Relaxed surfaces of TaScC2 (R-3m)

Miller indices refer to the conventional cell with roughly a = 3.2 Å, c = 15.7 Å. A slab's termination, or an adsorbate's site, needn't be the most stable one. Unless it was free, the lattice is the bulk crystal's, which may come from another functional.

A (10-14) slab (8 C, 4 Sc and 4 Ta atoms), relaxed in r2SCAN:
16
Lattice="3.1935 0 0 0 6.4539 0 0 0 21.8067" pbc="T T F"
Sc 1.597 1.647 7.49
C 0 3.362 7.451
C 0 6.402 7.55
Ta 1.597 4.849 7.653
C 1.597 4.9 9.713
Ta 0 0.039 9.766
C 1.597 1.543 9.816
Sc 0 3.208 9.796
C 0 0.037 11.991
Ta 1.597 1.541 12.041
Sc 1.597 4.826 12.01
C 0 3.135 12.093
Ta 0 3.185 14.153
C 1.597 1.632 14.257
Sc 0 6.387 14.317
C 1.597 4.672 14.356

A (10-14) slab with H added as an adsorbate (16 C, 1 H, 8 Sc and 8 Ta atoms), relaxed in r2SCAN with the first 16 atoms held:
33
Lattice="6.387 0 0 0 6.4539 0 0 0 21.8067" pbc="T T F"
Sc 1.597 1.647 6.24
Sc 4.79 1.647 6.24
C 0 3.362 6.201
C 3.194 3.362 6.201
C 0 6.402 6.3
C 3.194 6.402 6.3
Ta 1.597 4.849 6.403
Ta 4.79 4.849 6.403
Ta 0 0.039 8.516
Ta 3.194 0.039 8.516
Sc 0 3.208 8.546
Sc 3.194 3.208 8.546
C 1.597 4.9 8.463
C 4.79 4.9 8.463
C 1.597 1.543 8.566
C 4.79 1.543 8.566
Ta 4.79 1.535 10.746
C 3.197 0.031 10.756
C 6.383 0.031 10.756
Ta 1.597 1.542 10.788
Sc 1.597 4.842 10.771
Sc 4.79 4.825 10.754
C 0.002 3.135 10.858
C 3.191 3.135 10.858
Ta 3.234 3.137 12.893
Ta 6.346 3.137 12.893
C 1.597 1.627 13.003
C 4.79 1.632 13.037
Sc 3.216 6.396 13.043
Sc 6.364 6.396 13.043
C 4.79 4.664 13.103
C 1.597 4.684 13.211
H 1.597 5.144 14.234

A (10-14) slab with Cl added as an adsorbate (16 C, 1 Cl, 8 Sc and 8 Ta atoms), relaxed in r2SCAN with the first 16 atoms held:
33
Lattice="6.387 0 0 0 6.4539 0 0 0 21.8067" pbc="T T F"
Sc 1.597 1.647 6.24
Sc 4.79 1.647 6.24
C 0 3.362 6.201
C 3.194 3.362 6.201
C 0 6.402 6.3
C 3.194 6.402 6.3
Ta 1.597 4.849 6.403
Ta 4.79 4.849 6.403
Ta 0 0.039 8.516
Ta 3.194 0.039 8.516
Sc 0 3.208 8.546
Sc 3.194 3.208 8.546
C 1.597 4.9 8.463
C 4.79 4.9 8.463
C 1.597 1.543 8.566
C 4.79 1.543 8.566
C 0 0.04 10.738
C 3.194 0.04 10.738
Ta 1.597 1.534 10.818
Ta 4.79 1.519 10.808
C 0.013 3.137 10.829
C 3.18 3.137 10.829
Sc 1.597 4.838 10.785
Sc 4.79 4.835 10.764
C 4.79 1.712 12.932
Ta 3.197 3.191 12.897
Ta 6.383 3.191 12.897
C 1.597 1.632 13.01
C 4.79 4.618 13.007
C 1.597 4.681 13.116
Sc 3.232 6.39 13.241
Sc 6.349 6.39 13.241
Cl 4.79 6.448 15.339

A (10-14) slab with Cl added as an adsorbate (16 C, 1 Cl, 8 Sc and 8 Ta atoms), relaxed in r2SCAN with the first 16 atoms held:
33
Lattice="6.387 0 0 0 6.4539 0 0 0 21.8067" pbc="T T F"
Sc 1.597 1.647 6.24
Sc 4.79 1.647 6.24
C 0 3.362 6.201
C 3.194 3.362 6.201
C 0 6.402 6.3
C 3.194 6.402 6.3
Ta 1.597 4.849 6.403
Ta 4.79 4.849 6.403
Ta 0 0.039 8.516
Ta 3.194 0.039 8.516
Sc 0 3.208 8.546
Sc 3.194 3.208 8.546
C 1.597 4.9 8.463
C 4.79 4.9 8.463
C 1.597 1.543 8.566
C 4.79 1.543 8.566
C 0 0.043 10.709
C 3.193 0.034 10.748
Ta 1.589 1.53 10.816
Ta 4.798 1.53 10.816
C 3.194 3.136 10.828
Sc 1.592 4.832 10.78
Sc 4.794 4.832 10.78
C 0 3.13 10.85
Ta 0 3.185 12.922
Ta 3.193 3.184 12.909
C 1.618 1.655 12.972
C 4.769 1.654 12.973
C 1.605 4.647 13.073
C 4.782 4.648 13.074
Sc 3.193 6.39 13.134
Sc 0.001 6.386 13.313
Cl 0.021 0.103 15.662
